Relaxed surfaces of MnAgTe2K (P4/nmm)

Miller indices refer to the conventional cell with roughly a = 4.5 Å, c = 14.2 Å. A slab's termination, or an adsorbate's site, needn't be the most stable one. Unless it was free, the lattice is the bulk crystal's, which may come from another functional.

A (001) slab (2 Ag, 2 K, 2 Mn and 4 Te atoms), relaxed in r2SCAN+rVV10 with the first 2 atoms held:
10
Lattice="4.4281 0 0 0 4.4281 0 0 0 27.911" pbc="T T F"
Te 2.214 0 12.805
K 0 2.214 14.187
K 2.214 0 8.052
Te 0 2.214 9.123
Ag 0 0 10.993
Ag 2.214 2.214 10.993
Te 2.214 0 16.913
Mn 0 0 18.541
Mn 2.214 2.214 18.541
Te 0 2.214 20.131

A (001) slab (4 Ag, 4 K, 4 Mn and 8 Te atoms), relaxed in r2SCAN+rVV10 with the first 10 atoms held:
20
Lattice="6.2623 0 0 0 6.2623 0 0 0 30.628" pbc="T T F"
Te 4.697 1.566 12.805
Te 1.566 4.697 12.805
K 1.566 1.566 14.187
K 4.697 4.697 14.187
Te 4.697 1.566 16.904
Te 1.566 4.697 16.904
Mn 0 0 18.518
Mn 3.131 0 18.518
Mn 0 3.131 18.518
Mn 3.131 3.131 18.518
K 4.697 1.566 7.889
Te 1.566 1.566 9.198
Te 4.697 4.697 9.198
Ag 0.003 3.134 10.96
Ag 3.128 3.135 10.961
Ag 0.004 6.259 10.961
Ag 3.128 6.259 10.96
Te 1.566 1.566 20.162
Te 4.697 4.697 20.162
K 1.566 4.697 21.671

A (105) slab (10 Ag, 10 K, 10 Mn and 20 Te atoms), relaxed in r2SCAN+rVV10 with the first 20 atoms held:
50
Lattice="4.4281 0 0 0 26.7815 0 0 0 27.2905" pbc="T T F"
Ag 0 0.578 11.777
Mn 2.214 13.969 11.777
K 2.214 6.041 11.934
Te 2.214 16.707 11.865
Te 0 3.433 12.036
Te 2.214 22.674 12.763
Te 0 9.4 12.934
K 0 20.066 12.865
Mn 0 12.138 13.022
Ag 2.214 25.529 13.022
Mn 2.214 10.308 14.268
Ag 0 23.699 14.268
K 2.214 2.381 14.425
Te 2.214 13.046 14.356
Te 0 26.554 14.528
Te 2.214 19.014 15.254
Te 0 5.74 15.426
K 0 16.405 15.357
Mn 0 8.478 15.514
Ag 2.214 21.868 15.514
Te 2.214 3.574 7.644
K 0 1 8.004
Te 0 16.543 7.954
Mn 0 19.151 8.524
Ag 2.214 6.11 8.595
Mn 2.214 17.5 9.245
Ag 0 4.292 9.291
Te 0 7.47 9.448
Te 2.214 20.267 9.384
K 2.214 9.979 9.75
Te 2.214 26.412 10.2
Ag 2.214 2.565 10.396
Te 0 13.024 10.446
K 0 23.82 10.469
Mn 0 15.773 10.556
Mn 2.214 6.673 16.734
Te 2.214 9.422 16.845
K 2.214 25.408 16.822
Ag 0 19.882 16.894
Te 0 22.816 17.09
K 0 12.468 17.541
Te 2.214 14.977 17.843
Te 0 2.179 17.905
Mn 0 4.946 18.046
Ag 2.214 18.154 17.999
Ag 0 16.336 18.695
Mn 2.214 3.295 18.766
Te 2.214 5.903 19.336
K 2.214 21.446 19.287
Te 0 18.872 19.646

A (103) slab (8 Ag, 8 K, 8 Mn and 16 Te atoms), relaxed in r2SCAN+rVV10:
40
Lattice="4.4281 0 0 0 20.0878 0 0 0 27.1855" pbc="T T F"
Te 2.214 1.534 8.018
Ag 2.214 4.235 8.275
K 2.214 8.28 8.379
Te 0 11.315 8.441
Mn 0 14.019 8.571
Te 0 5.791 8.683
Te 2.214 15.331 9
K 0 19.121 8.977
Ag 0 2.647 9.396
Mn 2.214 12.56 9.462
Ag 2.214 1.374 10.954
Mn 0 11.209 11.171
K 2.214 5.248 11.485
Te 2.214 18.628 11.553
Te 0 8.536 11.72
Te 2.214 12.421 12.202
Te 0 2.715 12.256
K 0 16.087 12.33
Mn 2.214 9.77 12.757
Ag 0 19.958 12.761
Mn 0 8.44 14.437
Ag 2.214 18.341 14.428
K 2.214 2.125 14.86
Te 2.214 15.497 14.934
Te 0 5.789 14.991
Te 2.214 9.675 15.474
Te 0 19.672 15.636
K 0 12.965 15.706
Mn 2.214 7.002 16.022
Ag 0 16.838 16.235
Mn 0 5.649 17.731
Ag 2.214 15.566 17.794
Te 0 2.878 18.194
K 2.214 19.181 18.214
Te 2.214 12.422 18.509
Mn 2.214 4.19 18.62
Te 2.214 6.895 18.751
K 0 9.934 18.816
Ag 0 13.979 18.916
Te 0 16.679 19.172
